Relaxed structures: amorphous Cu32Zr28Ni26P14

A learned potential made each cell by melting and quenching, and DFT then relaxed it at 0 K.

A cell of the glass, with its volume free (32 Cu, 26 Ni, 14 P and 28 Zr atoms), relaxed in r2SCAN:
100
Lattice="11.3329 0 0 0 11.3329 0 0 0 11.3329" pbc="T T T"
P 5.657 1.037 0.13
Cu 5.28 7.953 0.089
Zr 6.238 5.344 0.464
Zr 8.463 0.191 0.693
P 8.999 4.652 0.697
Cu 0.228 7.117 0.731
Ni 4.735 2.931 0.785
Cu 0.964 4.879 0.826
Ni 1.962 2.616 0.915
Zr 2.957 6.852 0.862
Cu 7.46 2.912 1.032
Ni 9.098 6.858 0.953
Zr 3.276 0.18 1.146
Ni 0.029 11.195 1.271
Ni 1.612 9.126 1.386
P 3.165 4.293 1.588
Cu 10.294 9.008 1.566
Ni 5.831 10.752 1.602
Zr 10.561 2.663 1.705
Zr 7.442 8.574 1.753
Ni 4.017 9.184 1.839
Ni 10.472 5.391 2.369
Cu 5.288 7.078 2.373
Ni 1.325 1.155 2.728
Ni 5.004 4.56 2.659
Ni 8.359 1.708 2.949
Zr 5.817 1.822 2.982
Ni 3.158 2.697 3.124
Ni 0.502 7.646 3.122
P 7.434 10.827 3.113
Zr 7.945 4.868 3.22
Cu 9.333 7.596 3.416
Cu 2.909 7.76 3.412
Zr 10.081 11.04 3.484
Zr 1.712 5.101 3.642
Zr 1.802 10.136 3.725
P 10.777 3.937 4.102
Zr 5.09 9.79 4.144
P 7.028 7.318 4.152
P 3.532 0.857 4.265
P 5.896 4.046 4.561
Cu 10.675 6.187 4.746
Zr 4.604 6.359 4.722
Ni 9.736 2.157 4.784
Ni 10.689 8.947 4.999
Cu 7.781 0.435 5.069
Zr 0.947 1.796 5.123
Cu 5.511 0.969 5.538
Cu 7.403 2.725 5.488
Zr 8.151 9.147 5.549
Cu 9.25 4.358 5.715
Zr 3.878 3.229 5.91
Zr 1.439 7.696 5.9
P 2.662 5.462 6.136
P 0.662 10.432 6.133
Cu 9.948 0.149 6.191
Ni 6.05 7.982 6.2
Zr 7.096 5.602 6.452
Cu 3.807 8.762 6.492
Zr 3.189 0.089 6.854
Ni 10.169 6.9 6.926
Zr 0.327 4.622 6.965
Cu 5.895 10.412 6.965
Ni 9.898 2.513 7.28
Ni 4.448 6.246 7.288
Cu 7.99 0.76 7.428
P 1.942 2.491 7.553
Cu 5.547 1.61 7.814
Cu 7.38 3.16 7.866
Zr 10.135 9.27 7.904
Ni 9.203 4.779 8.036
Cu 8.056 7.504 8.036
Ni 1.64 9.477 7.964
Zr 0.282 0.697 8.343
Cu 5.191 4.16 8.297
Cu 2.799 4.655 8.377
P 0.544 7.394 8.409
Cu 7.611 9.886 8.605
Cu 2.843 7.512 8.69
Zr 5.458 8.206 8.673
Cu 7.113 5.396 9.188
Cu 4.885 10.911 9.273
Ni 9.336 0.005 9.431
P 2.559 10.89 9.455
Cu 7.014 0.83 9.648
Zr 3.592 2.055 9.658
Cu 4.444 6.031 9.828
Zr 8.998 2.936 9.912
Zr 0.714 3.429 9.925
Ni 1.34 6.034 9.949
Zr 9.976 6.304 9.88
Cu 6.221 3.111 10.16
Cu 7.453 7.476 10.436
Zr 0.371 9.491 10.544
Cu 3.345 9.142 10.639
Ni 9.094 9.111 10.673
Ni 1.43 0.842 10.784
P 10.637 1.113 10.842
Ni 3.067 4.358 10.773
Cu 6.561 9.889 10.762

A cell of the glass, with its volume free (32 Cu, 26 Ni, 14 P and 28 Zr atoms), relaxed in r2SCAN:
100
Lattice="11.3225 0 0 0 11.3225 0 0 0 11.3225" pbc="T T T"
P 7.402 0.129 0.411
Zr 4.551 0.545 0.565
P 0.953 5.42 0.646
Ni 6.877 5.36 0.872
Zr 3.454 8.636 1.042
Ni 0.595 9.252 0.972
Zr 1.422 2.469 1.077
Ni 2.899 4.464 1.141
Zr 9.697 4.67 1.227
Cu 8.584 7.219 1.289
Cu 11.052 7.143 1.462
Cu 6.294 7.812 1.505
Ni 2.168 11.177 1.566
Cu 4.91 3.132 1.707
Zr 9.393 1.691 1.761
P 7.32 3.455 1.908
Cu 4.597 6.073 1.859
Ni 2.168 6.702 2.065
P 0.024 11.202 2.077
Ni 6.583 1.139 2.225
Zr 8.793 9.841 2.267
Cu 5.777 9.956 2.27
Ni 4.008 1.289 3.082
P 11.184 3.286 3.13
P 3.519 10.358 3.122
Ni 0.34 5.433 3.259
Zr 7.124 5.841 3.309
Cu 9.763 7.18 3.437
Zr 0.951 8.996 3.472
P 8.131 0.645 3.824
Zr 3.153 4.236 3.779
Ni 7.216 8.384 3.775
Ni 10.323 11.307 4.009
Zr 1.489 1.238 4.057
Zr 4.392 7.813 4.078
Zr 6.578 2.747 4.341
Cu 9.487 4.763 4.282
P 1.981 6.604 4.271
Cu 9.584 2.327 4.573
Zr 5.782 10.927 4.718
Cu 9.95 9.08 5.034
P 5.293 5.191 5.06
Ni 0.362 3.735 5.233
Cu 2.942 10.437 5.305
Cu 8.602 7.014 5.47
Cu 4.02 1.622 5.579
P 7.754 9.137 5.705
Cu 0.555 10.566 5.729
Ni 7.54 4.747 5.753
Zr 11.192 6.272 5.918
P 2.329 3.136 6.037
Cu 2.077 8.133 5.968
Zr 8.691 0.216 6.323
Cu 11.103 1.52 6.277
Ni 4.317 8.673 6.528
Zr 3.141 5.692 6.609
Ni 6.193 1.111 6.772
Zr 6.272 6.939 6.838
Zr 9.49 3.675 7.011
Cu 11.316 8.627 7.01
Ni 6.32 9.73 7.108
Zr 5.595 3.5 7.233
Cu 4.301 11.05 7.193
P 8.879 6.216 7.629
Cu 0.866 4.225 7.681
Cu 2.08 9.841 7.709
Zr 1.992 1.171 7.795
Cu 11.168 10.864 8.005
Ni 1.337 6.839 8.133
Ni 3.209 3.39 8.166
Ni 7.832 2.149 8.296
Zr 8.957 8.768 8.278
Ni 7.463 4.644 8.355
Ni 10.493 1.914 8.649
P 9.201 0.06 8.845
Cu 5.115 5.564 8.876
Zr 3.584 7.983 8.88
Cu 4.633 1.564 8.965
Cu 6.225 8.466 9.149
Zr 6.636 11.178 9.156
Cu 0.313 8.717 9.326
Cu 3.989 10.579 9.454
Zr 10.774 5.887 9.58
Ni 1.182 2.853 9.744
Ni 9.141 3.845 9.843
Zr 2.568 5.148 9.859
Zr 7.692 6.478 10.132
Cu 2.276 0.809 10.456
Ni 8.731 1.419 10.479
Cu 2.043 9.804 10.452
Ni 3.626 2.843 10.65
Zr 6.679 2.991 10.591
Zr 10.944 11.11 10.815
P 10.587 2.611 10.851
Cu 5.118 7.029 10.87
Ni 1.563 7.376 10.924
Cu 9.98 8.32 10.975
Cu 7.758 9.186 11.048
Ni 5.424 9.55 11.139
Cu 4.88 4.747 11.157

A cell of the glass, with its volume free (32 Cu, 26 Ni, 14 P and 28 Zr atoms), relaxed in r2SCAN:
100
Lattice="11.3393 0 0 0 11.3393 0 0 0 11.3393" pbc="T T T"
Zr 0.477 5.766 0.237
Zr 6.281 5.87 0.343
Cu 9.374 7.722 0.341
P 7.248 8.509 0.261
Cu 3.72 3.783 0.382
Cu 9.155 5.318 0.479
Ni 2.886 5.913 0.82
Ni 7.683 1.36 1.089
Cu 1.133 8.461 1.122
Ni 6.545 10.367 1.173
P 11.167 3.468 1.6
Cu 10.499 9.782 1.629
Cu 4.298 10.823 1.649
Ni 5.711 3.513 1.781
Zr 10.096 1.12 1.862
Zr 3.716 8.115 1.944
Zr 1.735 11.046 2.002
Cu 3.641 1.949 2.092
Cu 6.445 7.902 2.305
Zr 8.295 3.75 2.375
Cu 8.446 6.543 2.487
Cu 10.561 7.617 2.568
Cu 6.035 0.968 2.665
Cu 1.492 6.754 2.715
Ni 1.154 1.958 2.758
Zr 2.393 4.276 2.814
Cu 4.778 5.609 2.769
Cu 10.791 5.266 2.893
Zr 8.163 10.294 3.118
Ni 0.893 9.239 3.539
Cu 5.536 9.788 3.636
Ni 10.761 11.226 3.814
Ni 4.037 0.372 3.939
Ni 8.258 1.49 3.875
P 3.109 9.715 3.907
Cu 6.787 5.555 4.089
P 2.788 2.102 4.266
Zr 10.859 2.828 4.443
Zr 5.556 2.962 4.377
Cu 5.271 7.47 4.385
Cu 7.695 8.009 4.419
Ni 10.005 9.025 4.511
Cu 3.015 6.488 4.579
Cu 0.442 7.265 4.779
P 8.36 3.431 4.992
Cu 0.96 5.07 5.047
Cu 6.374 0.293 5.061
Zr 9.38 6.005 5.077
Zr 1.526 11.31 5.391
Ni 2.28 8.637 5.598
Zr 9.266 0.072 6.038
Cu 6.432 9.416 5.983
Ni 4.345 1.506 6.123
Cu 4.161 10.43 6.056
Ni 7.26 2.028 6.442
Ni 7.162 4.488 6.434
Zr 4.657 5.442 6.373
Zr 2.333 3.302 6.482
Cu 6.819 6.97 6.456
Ni 4.357 7.952 6.539
Ni 8.652 8.679 6.62
P 0.08 1.734 6.652
Zr 11.121 8.524 6.943
Ni 2.272 6.544 6.988
Cu 11.334 5.512 7.239
Ni 5.136 3.32 7.461
Zr 9.585 3.344 7.498
Cu 8.8 6.114 7.55
Ni 2.663 0.675 7.683
Zr 5.784 0.471 8.026
P 5.449 9.158 8.032
Zr 2.669 9.309 8.127
P 9.286 9.972 8.367
Ni 8.657 0.824 8.463
Ni 1.017 2.623 8.532
Cu 6.376 5.401 8.484
Zr 0.152 0.128 8.614
Ni 7.241 2.973 8.678
P 1.115 7.117 8.792
Ni 4.778 7.169 8.8
Cu 3.478 2.472 9.082
Zr 7.668 7.966 9.097
Zr 2.952 5.121 9.326
P 0.102 4.286 9.441
Cu 10.232 6.458 9.414
P 3.448 0.226 9.663
Cu 8.343 4.995 9.668
Ni 5.273 3.856 9.896
P 7.391 1.384 10.142
Zr 11.223 8.903 10.157
Ni 2.343 7.861 10.462
Zr 9.8 2.567 10.601
Zr 4.907 9.49 10.557
P 4.231 7.012 10.866
Ni 2.127 10.347 10.907
Zr 8.708 10.624 10.913
P 0.002 0.115 11.185
Zr 1.608 2.253 11.18
Cu 7.293 3.462 11.203
Zr 5.094 1.468 11.303

A cell of the glass, with its volume free (32 Cu, 26 Ni, 14 P and 28 Zr atoms), relaxed in r2SCAN:
100
Lattice="11.3054 0 0 0 11.3054 0 0 0 11.3054" pbc="T T T"
Ni 10.545 5.105 0.22
Cu 7.102 8.176 0.315
Zr 6.956 2.249 0.404
Zr 9.75 0.343 0.498
P 10.24 8.877 0.585
P 1.184 4.179 0.799
P 8.371 4.552 0.787
Zr 5.91 5.742 0.829
Ni 2.487 9.242 0.796
Zr 4.934 10 0.98
Zr 1.118 6.901 1.24
Cu 4.496 1.312 1.387
Ni 3.103 5.116 1.536
Cu 3.898 7.521 1.796
Ni 2.423 0.092 1.912
Ni 5.063 3.563 1.929
Zr 9.189 6.769 1.984
P 0.461 0.965 2.094
Zr 10.287 3.17 2.07
Zr 8.069 9.963 2.1
P 8.315 1.365 2.538
Ni 6.279 7.888 2.533
Zr 2.446 2.662 2.654
Zr 0.333 9.597 2.689
Ni 6.19 1.225 3.089
Ni 2.974 9.484 3.119
Zr 7.337 3.696 3.299
Ni 10.058 0.472 3.421
Cu 1.045 4.964 3.373
Cu 5.905 10.081 3.488
Zr 4.57 5.567 3.641
P 7.094 6.283 3.677
Ni 11.088 7.175 3.736
Cu 2.33 7.121 3.767
Ni 1.457 0.166 4.19
Ni 0.349 2.361 4.198
Cu 4.664 2.874 4.246
Cu 9.445 9.145 4.178
Zr 4.105 0.228 4.432
Cu 10.227 4.538 4.544
Cu 4.588 8.336 4.469
Zr 7.88 0.184 5.109
Cu 2.768 4.325 5.086
Cu 7.076 8.785 5.06
Cu 2.455 2.019 5.444
Zr 8.983 6.805 5.407
Cu 10.715 10.781 5.434
Ni 6.529 2.296 5.582
Zr 2.08 9.278 5.571
Cu 9.587 2.395 5.686
Cu 7.784 4.411 5.765
Cu 6.184 6.726 5.934
Ni 11.041 8.415 5.93
Ni 5.329 4.523 5.951
Zr 0.865 6.214 6.006
Cu 3.72 6.626 5.952
Cu 0.623 3.507 6.32
Cu 8.959 9.38 6.62
P 5.694 0.529 6.742
Cu 9.96 4.697 7.025
Ni 3.492 0.075 7.111
Zr 0.835 0.798 7.153
Zr 4.894 9.138 7.201
Ni 9.373 0.525 7.314
Zr 4.319 2.677 7.251
Cu 2.78 4.901 7.395
Cu 7.329 8.041 7.681
Zr 7.793 2.798 7.833
Cu 7.791 5.711 7.822
Ni 10.98 9.845 7.829
Cu 7.25 10.592 7.775
Cu 9.916 7.18 7.913
Cu 2.864 7.347 7.989
Ni 2.12 9.671 8.067
Ni 10.556 2.603 8.337
Ni 1.834 2.991 8.372
P 0.682 7.951 8.415
Zr 5.062 5.625 8.51
P 2.78 1.106 9.021
P 10.479 0.33 9.224
Cu 9.626 5.165 9.336
Zr 5.367 0.539 9.413
P 5.78 3.2 9.439
Zr 1.058 5.214 9.439
Cu 8.26 0.834 9.543
Ni 6.219 9.349 9.629
Zr 8.948 9.289 9.569
P 6.92 6.99 9.728
Cu 3.73 9.65 9.819
Ni 7.291 4.668 10.096
Cu 2.225 7.726 10.238
Ni 10.908 7.362 10.324
Ni 4.783 7.587 10.408
Zr 0.892 10.059 10.396
Cu 9.348 3.009 10.488
Zr 0.694 2.018 10.666
Zr 3.594 3.251 10.794
P 3.441 5.897 10.763
Ni 3.029 0.42 11.023
P 7.217 10.766 11.076

A cell of the glass, with its volume free (32 Cu, 26 Ni, 14 P and 28 Zr atoms), relaxed in r2SCAN:
100
Lattice="11.3197 0 0 0 11.3197 0 0 0 11.3197" pbc="T T T"
Ni 6.832 7.625 0.038
Zr 10.15 8.998 0.016
Ni 10.376 3.274 0.091
Zr 1.504 2.275 0.153
P 0.296 6.558 0.248
Zr 8.956 5.737 0.354
Zr 3.598 10.821 0.437
Zr 4.511 6.366 0.458
Zr 9.685 0.892 0.652
Cu 6.415 4.204 0.906
P 2.803 4.294 1.032
Ni 6.233 0.107 1.073
Cu 0.714 10.825 1.119
Cu 4.572 2.189 1.356
Ni 0.464 4.662 1.37
Ni 1.041 8.437 1.381
Ni 8.586 3.465 1.597
P 3.213 8.329 1.686
P 8.154 10.375 1.71
Cu 6.503 6.291 2.104
Cu 8.347 7.988 2.079
Zr 5.734 9.03 2.091
P 2.301 0.773 2.212
Ni 4.387 4.655 2.421
Ni 10.618 6.969 2.388
Cu 10.629 2.596 2.524
Zr 7.006 1.838 2.704
Zr 1.895 6.371 2.893
Cu 4.832 0.18 3.06
Cu 8.579 5.617 3.06
Zr 10.336 9.575 3.141
Zr 1.876 3.138 3.255
Ni 4.393 7.167 3.316
Ni 0.426 0.486 3.408
Ni 9.145 0.69 3.467
Cu 6.444 4.327 3.574
Cu 10.869 4.788 3.671
Zr 2.314 9.706 3.72
Cu 4.655 2.66 3.908
Cu 7.066 10.638 3.86
Cu 8.783 3.451 4.017
Cu 6.952 7.499 4.088
Ni 2.999 0.947 4.282
Ni 3.376 4.755 4.617
Ni 0.647 7.774 4.733
Zr 9.658 7.002 5.115
Cu 5.309 6.031 5.197
Zr 10.49 1.832 5.296
Cu 8.2 9.222 5.312
Cu 2.975 7.143 5.445
Cu 7.596 5.041 5.537
Ni 10.536 10.096 5.526
Zr 5.131 8.921 5.63
Ni 1.116 0.325 5.754
Zr 5.672 0.788 5.755
Zr 1.046 5.094 5.871
Ni 8.328 0.185 6.018
Cu 7.698 2.601 5.999
Cu 5.485 3.606 6.017
P 3.335 10.88 5.951
Cu 9.891 4.376 6.144
Zr 2.895 2.573 6.181
P 7.222 7.194 6.353
Zr 1.461 9.164 6.823
Cu 3.698 5.066 6.94
Ni 11.017 6.841 7.267
P 6.864 10.259 7.422
Cu 10.456 0.34 7.497
Cu 0.553 2.377 7.541
Ni 6.01 5.484 7.503
Ni 2.38 0.534 7.732
P 3.589 7.9 7.71
Cu 9.214 2.683 7.824
Zr 9.292 9.108 7.832
Ni 4.532 2.049 8.028
Zr 8.531 5.632 8.126
Cu 1.868 6.238 8.214
Cu 6.883 1.058 8.307
Cu 6.694 3.373 8.328
Zr 4.393 10.471 8.508
Cu 2.418 3.742 8.622
Zr 6.06 7.779 8.606
P 0.248 8.617 8.978
Cu 4.079 5.957 9.133
Zr 11.193 4.401 9.208
P 3.127 1.317 9.642
Ni 10.547 1.819 9.588
P 9.532 11.129 9.608
Ni 10.43 6.917 9.657
Zr 0.859 11.093 9.664
P 8.352 7.675 9.844
Ni 6.483 5.428 9.97
Cu 8.43 3.641 10.059
Zr 4.616 3.584 10.247
Zr 2.366 8.063 10.271
Zr 7.225 10.314 10.306
Ni 5.224 0.988 10.358
Ni 2.078 5.332 10.594
P 5.005 8.889 10.73
Cu 7.108 2.078 11.213

A cell of the glass, with its volume free (32 Cu, 26 Ni, 14 P and 28 Zr atoms), relaxed in r2SCAN:
100
Lattice="11.3098 0 0 0 11.3098 0 0 0 11.3098" pbc="T T T"
P 4.635 3.038 0.031
Ni 1.819 0.036 0.1
Cu 11.243 1.704 0.244
Cu 6.036 9.145 0.441
Cu 8.543 9.275 0.352
Ni 8.847 5.171 0.538
Zr 10.387 7.335 0.531
Ni 2.21 7.295 0.72
Cu 10.811 10.413 0.718
Zr 6.975 2.175 1.036
Cu 7.434 7.238 1.203
Zr 3.291 5.11 1.338
Cu 0.785 5.496 1.509
P 9.37 1.488 1.585
Zr 3.525 1.485 1.891
P 1.41 3.151 1.85
Cu 4.294 8.174 1.948
Zr 1.922 9.532 2.015
Cu 5.356 3.879 2.172
Cu 5.058 10.498 2.185
Zr 10.138 3.835 2.29
Cu 5.62 6.221 2.454
Zr 8.167 10.721 2.512
P 9.042 6.129 2.728
Ni 9.029 8.303 2.75
Zr 0.269 0.909 2.88
P 6.028 1.049 3.089
Ni 7.508 4.567 3.087
Cu 6.485 8.636 3.126
P 10.684 9.701 3.139
Ni 2.72 6.938 3.292
Zr 0.137 7.143 3.473
Ni 2.392 2.542 3.907
Cu 1.308 4.701 3.874
P 2.503 0.049 4.003
Cu 3.826 4.747 4.038
Ni 5.479 2.935 4.189
Zr 8.227 2.235 4.259
Cu 7.504 6.796 4.325
Ni 10.925 2.849 4.513
Ni 4.439 0.772 4.559
Ni 4.977 6.921 4.585
Zr 4.162 9.277 4.605
Ni 6.573 10.834 4.565
Ni 10.099 0.073 4.793
Zr 9.591 5.142 5.353
Zr 9.085 8.981 5.392
Zr 0.964 9.698 5.353
Cu 1.106 1.13 5.536
Ni 6.506 8.716 5.608
Zr 6.155 4.869 5.782
Zr 2.468 6.493 5.869
P 11.175 7.246 5.993
Cu 8.163 0.169 6.232
Cu 6.165 1.714 6.15
Zr 3.595 2.79 6.188
Cu 1.047 3.792 6.212
Ni 3.139 11.233 6.466
Zr 10.287 1.965 6.834
Cu 7.428 7 6.928
Cu 4.905 7.661 7.028
P 2.964 8.97 7.007
Cu 7.871 3.054 7.06
Ni 10.661 10.736 7.199
Zr 5.664 10.591 7.363
P 4.14 5.163 7.526
Ni 0.362 5.807 7.714
Ni 0.791 8.405 7.715
Ni 8.087 9.38 7.708
Cu 1.583 1.766 7.782
P 9.735 4.439 7.819
Cu 9.658 7.4 7.77
Ni 2.342 4.305 8.214
P 3.819 1.146 8.302
Cu 8.667 0.49 8.506
Cu 7.686 5.057 8.527
Zr 5.569 3.12 8.826
Ni 0.175 3.511 8.762
Cu 5.607 6.193 8.862
Zr 2.058 10.563 8.912
Zr 2.968 7.273 9.17
Cu 11.086 0.96 9.312
Cu 5.163 8.858 9.388
Zr 10.081 9.664 9.428
P 0.202 7.234 9.476
Ni 9.859 5.737 9.685
Zr 7.633 7.602 9.698
Cu 7.161 10.258 9.835
P 7.024 1.184 9.917
Zr 8.976 2.992 9.95
Ni 3.891 4.855 10.075
Zr 2.224 2.587 10.312
Cu 1.458 5.427 10.311
Zr 4.689 0.248 10.581
Ni 1.046 8.919 10.657
Ni 8.891 0.411 11.019
Cu 11.053 4.108 11.12
Ni 3.438 9.312 11.127
Zr 6.486 5.021 11.213
Cu 4.808 7.075 11.169
